Relaxed surfaces of N3Hf2Sc2F2 (R-3m)

Miller indices refer to the conventional cell with roughly a = 3.2 Å, c = 36.8 Å. A slab's termination, or an adsorbate's site, needn't be the most stable one. Unless it was free, the lattice is the bulk crystal's, which may come from another functional.

A (0001) slab (2 F, 2 Hf, 3 N and 2 Sc atoms), relaxed in r2SCAN:
9
Lattice="3.1964 0 0 -1.5982 2.7681 0 0 0 24.975" pbc="T T F"
F 0 0 7.496
Sc 0 1.845 8.671
N 1.598 0.923 9.85
Hf 0 0 11.175
N 0 1.845 12.488
Hf 1.598 0.923 13.801
N 0 0 15.125
Sc 0 1.845 16.304
F 1.598 0.923 17.479

A (0001) slab with H added as an adsorbate (6 F, 1 H, 6 Hf, 9 N and 6 Sc atoms), relaxed in r2SCAN with the first 18 atoms held:
28
Lattice="0 5.5363 0 -4.7946 2.7681 0 0 0 24.975" pbc="T T F"
F 0 0 6.246
F -1.598 2.768 6.246
F -3.196 5.536 6.246
Sc -3.196 1.845 7.421
Sc 0 1.845 7.421
Sc -1.598 4.614 7.421
N -1.598 0.923 8.6
N -3.196 3.691 8.6
N 0 3.691 8.6
Hf 0 0 9.925
Hf -1.598 2.768 9.925
Hf -3.196 5.536 9.925
N -3.196 1.845 11.238
N 0 1.845 11.238
N -1.598 4.614 11.238
Hf -1.598 0.923 12.551
Hf -3.196 3.691 12.551
Hf 0 3.691 12.551
N 0 0 13.759
N -1.598 2.768 13.904
N -3.197 5.536 13.904
Sc 0 1.733 15.15
Sc -3.294 1.902 15.151
Sc -1.501 4.67 15.15
H 0 0 16.074
F -1.835 1.059 16.266
F 0 3.418 16.266
F -2.96 3.827 16.266
